Relaxed structures from a DFT study of one Ir atom on free-standing monolayer 1H-WS2 with O in place of one S of the upper face

They can include metastable forms and reference structures, such as a clean host or a free molecule. Learned potentials proposed many of the starting structures, and made any amorphous part.

A slab (IrOS53W27, net moment 3 μB), relaxed in r2SCAN+rVV10:
82
Lattice="14.2655 8.2362 0 -14.2655 8.2362 0 0 0 17" pbc="T T F"
S -0.761 15.989 5.864
Ir 0.434 0.3 7.402
S 4.735 2.741 7.94
S -4.754 2.773 7.919
S -1.58 2.768 7.903
S -9.516 5.509 7.946
S -6.344 5.511 7.939
S -3.168 5.504 7.935
S -0.002 5.491 7.943
S 3.154 5.467 7.936
S 6.336 5.499 7.912
S 9.519 5.509 7.878
S -4.756 8.249 7.93
S -1.582 8.247 7.929
S 1.59 8.239 7.933
S 4.755 8.245 7.926
S -7.955 8.25 7.942
S 7.939 8.259 7.906
S 11.135 8.288 7.872
S -6.344 10.991 7.914
S -3.154 11.002 7.905
S 0.015 10.99 7.913
S 3.173 10.998 7.931
S 6.342 10.998 7.93
S -1.533 13.76 7.87
S 1.6 13.752 7.9
S 1.494 2.63 7.978
S -11.218 8.241 7.993
W -1.468 0.907 9.368
W 11.135 6.442 9.41
W 0.038 14.777 9.364
W 3.148 3.637 9.506
W -6.337 3.673 9.494
W -3.165 3.662 9.488
W -0.022 3.659 9.516
W 6.34 3.672 9.48
W -7.931 6.422 9.506
W -4.752 6.42 9.499
W -1.585 6.419 9.499
W 1.584 6.407 9.499
W 4.755 6.408 9.482
W 7.943 6.422 9.458
W -9.537 9.161 9.515
W -6.345 9.168 9.488
W -3.165 9.178 9.483
W 0.004 9.167 9.489
W 3.172 9.165 9.493
W 6.353 9.159 9.482
W 9.542 9.171 9.463
W -4.742 11.924 9.458
W -1.561 11.935 9.459
W 1.578 11.924 9.482
W 4.756 11.908 9.498
W 3.154 14.646 9.517
W 1.525 0.885 9.66
O 14.244 8.239 10.546
S -4.743 2.742 11.047
S -1.575 2.666 11.029
S 6.36 5.508 11.033
S 9.557 5.531 11
S 4.765 8.241 11.046
S 7.961 8.243 11.029
S 11.2 8.258 10.976
S -6.325 11.012 11.036
S -3.153 11.031 11.028
S -0.004 11.014 11.041
S -1.522 13.828 10.972
S 1.508 13.799 11.022
S 1.554 2.766 11.131
S 4.755 2.761 11.06
S -9.511 5.492 11.072
S -6.337 5.503 11.062
S -3.165 5.491 11.06
S -0.007 5.505 11.069
S 3.176 5.485 11.053
S -11.094 8.214 11.136
S 1.587 8.248 11.055
S -7.928 8.26 11.062
S -4.751 8.264 11.051
S -1.587 8.261 11.053
S 3.158 11.004 11.055
S 6.347 10.982 11.054

A slab (IrOS53W27, net moment 3 μB), relaxed in r2SCAN+rVV10:
82
Lattice="14.2655 8.2362 0 -14.2655 8.2362 0 0 0 17" pbc="T T F"
S 11.186 8.074 6.005
S -1.681 3.092 7.432
S 9.463 10.99 7.634
S 0.017 5.516 7.747
S -3.213 5.614 7.719
W 11.396 9.321 7.741
S 0.131 16.367 7.748
S 1.597 2.664 7.77
S -9.476 5.473 7.788
S -6.341 5.53 7.769
S 3.181 5.467 7.799
S 6.363 5.507 7.818
S 9.565 5.574 7.805
S -11.023 8.214 7.793
S 1.593 8.235 7.811
S 4.753 8.219 7.82
S 7.899 8.245 7.812
S -7.887 8.266 7.791
S -4.737 8.299 7.791
S -1.57 8.278 7.793
S -9.488 10.988 7.794
S -6.306 11.031 7.806
S -3.128 11.035 7.819
S 0.017 10.996 7.826
S 3.184 10.953 7.821
S 6.316 10.958 7.8
S 1.644 13.668 7.811
S -1.529 13.78 7.848
W -0.035 3.622 9.236
W -3.254 3.748 9.212
W 3.162 3.622 9.348
W -6.345 3.682 9.319
W -7.906 6.425 9.347
W -1.591 6.412 9.313
W 1.583 6.381 9.348
W -4.752 6.453 9.338
W 6.356 3.674 9.367
W -11.034 6.377 9.364
W 4.755 6.391 9.378
W 7.959 6.435 9.376
W 11.121 6.5 9.368
W -12.636 9.03 9.359
W 3.176 9.127 9.386
W 6.327 9.139 9.394
W -9.467 9.16 9.358
W -6.311 9.19 9.362
W -3.151 9.187 9.367
W 0.011 9.155 9.376
W 9.381 9.263 9.381
W -1.546 11.935 9.396
W 1.619 11.869 9.394
W 4.771 11.89 9.371
W -4.717 11.953 9.369
W 0.15 14.645 9.395
Ir 13.006 8.808 9.467
S -1.622 2.605 10.643
O -13.842 8.013 10.619
S 11.138 8.341 10.837
S 1.514 2.682 10.864
S 4.756 2.748 10.922
S -4.761 2.84 10.884
S -0.027 5.41 10.851
S 3.152 5.447 10.918
S -9.46 5.488 10.93
S -6.331 5.503 10.895
S -3.164 5.485 10.872
S 6.362 5.494 10.931
S 9.578 5.55 10.931
S -11.029 8.215 10.926
S -1.579 8.22 10.914
S 1.577 8.198 10.934
S -7.887 8.253 10.922
S -4.736 8.265 10.925
S -6.309 11.021 10.928
S -3.145 11.02 10.938
S 6.366 10.997 10.921
S -1.529 13.813 10.941
S 4.746 8.209 10.954
S 7.904 8.219 10.995
S 0.017 10.98 10.956
S 3.203 10.956 10.951
S 1.673 13.694 10.963
